Relaxed point defects in BaZn2As2 (Pnma)

Each is one defect in a periodic cell, named by the atoms that it adds and removes. Nearby atoms may have rearranged, and its site needn't be the most stable one. Unless it was free, the lattice is the bulk crystal's, which may come from another functional.

Ba in place of one As atom (As23Ba13Zn24, charge -3), loosely relaxed in r2SCAN+rVV10:
60
Lattice="-9.9516 0 0 0 0 -10.8324 0 -12.6843 0" pbc="T T T"
As -1.439 -7.366 -10.466
As -1.54 -3.207 -10.471
As -1.427 -11.654 -10.367
Zn -4.056 -3.152 -10.362
Zn -3.947 -7.336 -10.33
Zn -3.966 -11.662 -10.193
Zn -0.478 -5.251 -9.584
Zn -0.554 -1.176 -9.553
Zn -0.486 -9.476 -9.529
As -4.62 -9.438 -9.145
As -4.716 -5.271 -9.098
As -4.783 -1.067 -9.055
Ba -7.888 -11.849 -8.99
Ba -7.512 -7.43 -8.86
Ba -7.461 -3.237 -8.906
Ba -2.176 -7.309 -7.374
Ba -2.292 -11.62 -7.284
Ba -2.67 -3.147 -7.332
As -9.614 -9.554 -7.152
As -9.689 -5.27 -7.172
As -9.825 -1.169 -7.123
Zn -4.91 -8.102 -6.997
Zn -5.857 -1.285 -6.684
Ba -5.84 -10.965 -6.63
Zn -5.383 -5.638 -6.635
Zn -9.113 -7.405 -5.865
As -6.464 -3.511 -5.855
Zn -8.966 -3.214 -5.928
Zn -8.78 -11.798 -5.781
As -6.745 -7.582 -5.539
As -3.459 -9.481 -4.999
As -3.45 -5.262 -5.001
As -3.712 -0.887 -5.043
Zn -0.963 -9.543 -4.869
Zn -0.958 -5.269 -4.868
Zn -1.129 -1.099 -4.871
Zn -4.496 -7.386 -4.162
Zn -4.513 -3.135 -4.249
Zn -4.713 -11.532 -3.963
As -0.248 -3.182 -3.678
As -0.394 -11.676 -3.619
As -0.346 -7.409 -3.606
Ba -7.315 -1.076 -3.627
Ba -7.54 -9.694 -3.37
Ba -7.464 -5.34 -3.441
Ba -2.507 -5.282 -1.929
Ba -2.546 -1.028 -1.905
Ba -2.489 -9.527 -1.846
As -5.225 -3.207 -1.814
As -5.223 -7.43 -1.746
As -5.148 -11.641 -1.567
Zn -9.485 -11.69 -1.297
Zn -9.42 -7.421 -1.269
Zn -9.468 -3.235 -1.304
Zn -5.954 -9.539 -0.45
Zn -5.897 -5.312 -0.516
As -8.477 -1.152 -0.471
Zn -5.951 -1.109 -0.498
As -8.478 -9.549 -0.368
As -8.421 -5.314 -0.382

Ba in place of one As atom (As23Ba13Zn24, charge -2, atomic moments summing to 0.5 μB), relaxed in r2SCAN+rVV10:
60
Lattice="-9.9516 0 0 0 0 -10.8324 0 -12.6843 0" pbc="T T T"
As -1.457 -7.365 -10.454
As -1.439 -11.646 -10.369
As -1.555 -3.202 -10.449
Zn -3.96 -7.357 -10.315
Zn -4.061 -3.178 -10.338
Zn -3.973 -11.668 -10.185
Zn -0.481 -5.248 -9.582
Zn -0.543 -1.162 -9.56
Zn -0.483 -9.475 -9.538
As -4.667 -9.45 -9.136
As -4.729 -5.304 -9.08
Ba -7.876 -11.824 -9.016
As -4.784 -1.078 -9.05
Ba -7.547 -7.437 -8.885
Ba -7.482 -3.231 -8.906
Ba -2.173 -7.31 -7.361
Ba -2.247 -11.628 -7.273
Ba -2.631 -3.155 -7.31
As -9.617 -9.553 -7.152
As -9.696 -5.264 -7.171
As -9.798 -1.155 -7.129
Zn -4.914 -8.214 -6.982
Zn -5.775 -1.363 -6.689
Ba -5.772 -11.08 -6.62
Zn -5.403 -5.609 -6.638
Zn -9.107 -7.399 -5.892
Zn -8.974 -3.209 -5.928
Zn -8.767 -11.771 -5.797
As -6.476 -3.503 -5.834
As -6.711 -7.536 -5.608
As -3.462 -9.484 -4.994
As -3.474 -5.278 -4.993
As -3.722 -0.883 -5.031
Zn -0.958 -9.532 -4.868
Zn -0.975 -5.267 -4.87
Zn -1.118 -1.081 -4.874
Zn -4.514 -3.141 -4.226
Zn -4.491 -7.394 -4.143
Zn -4.651 -11.51 -3.928
As -0.277 -3.174 -3.688
As -0.383 -11.666 -3.634
As -0.319 -7.397 -3.63
Ba -7.325 -1.063 -3.64
Ba -7.518 -9.656 -3.405
Ba -7.473 -5.331 -3.443
Ba -2.502 -5.28 -1.923
Ba -2.53 -1.032 -1.896
Ba -2.464 -9.52 -1.845
As -5.229 -3.189 -1.786
As -5.221 -7.405 -1.738
As -5.173 -11.61 -1.565
Zn -9.493 -11.694 -1.303
Zn -9.453 -7.418 -1.278
Zn -9.51 -3.239 -1.3
Zn -5.966 -9.503 -0.47
Zn -5.924 -5.306 -0.502
As -8.483 -1.157 -0.483
Zn -5.955 -1.099 -0.502
As -8.486 -9.548 -0.397
As -8.446 -5.316 -0.391
